Relaxed crystal structures

Ho4Ni2InGe4 (C2/m), relaxed in PBE:
{"group": "C2/m", "cell": {"a": 15.474, "b": 4.229, "c": 7.03, "beta": 108.68}, "sites": [["Ho", "4i", 0.3444, 0, 0.062], ["Ho", "4i", 0.4078, 0, 0.6079], ["Ni", "4i", 0.2165, 0, 0.6465], ["In", "2a", 0, 0, 0], ["Ge", "4i", 0.0651, 0, 0.6633], ["Ge", "4i", 0.2041, 0, 0.2735]]}

BaIrGe (P213), relaxed in PBE:
{"group": "P2_13", "cell": {"a": 6.803}, "sites": [["Ba", "4a", 0.1479, 0.1479, 0.1479], ["Ir", "4a", 0.4098, 0.4098, 0.4098], ["Ge", "4a", 0.8491, 0.8491, 0.8491]]}

Ca2Ir2Ge (Immm), relaxed in PBE:
{"group": "Immm", "cell": {"a": 3.986, "b": 5.695, "c": 9.178}, "sites": [["Ca", "4i", 0, 0, 0.2958], ["Ir", "4g", 0, 0.2704, 0], ["Ge", "2b", 0, 0.5, 0.5]]}

Ba2Pt2Ge (Fdd2), relaxed in PBE:
{"group": "Fdd2", "cell": {"a": 10.542, "b": 16.215, "c": 6.214}, "sites": [["Ba", "16b", 0.3319, -0.0484, 0.008], ["Pt", "16b", 0.1583, 0.1227, 0.0109], ["Ge", "8a", 0, 0, -0.0343]]}

Sr2PtGe (Cmcm), relaxed in PBE:
{"group": "Cmcm", "cell": {"a": 9.334, "b": 7.526, "c": 5.896}, "sites": [["Sr", "8g", 0.1785, 0.6567, 0.25], ["Pt", "4a", 0, 0, 0], ["Ge", "4c", 0, 0.2833, 0.25]]}
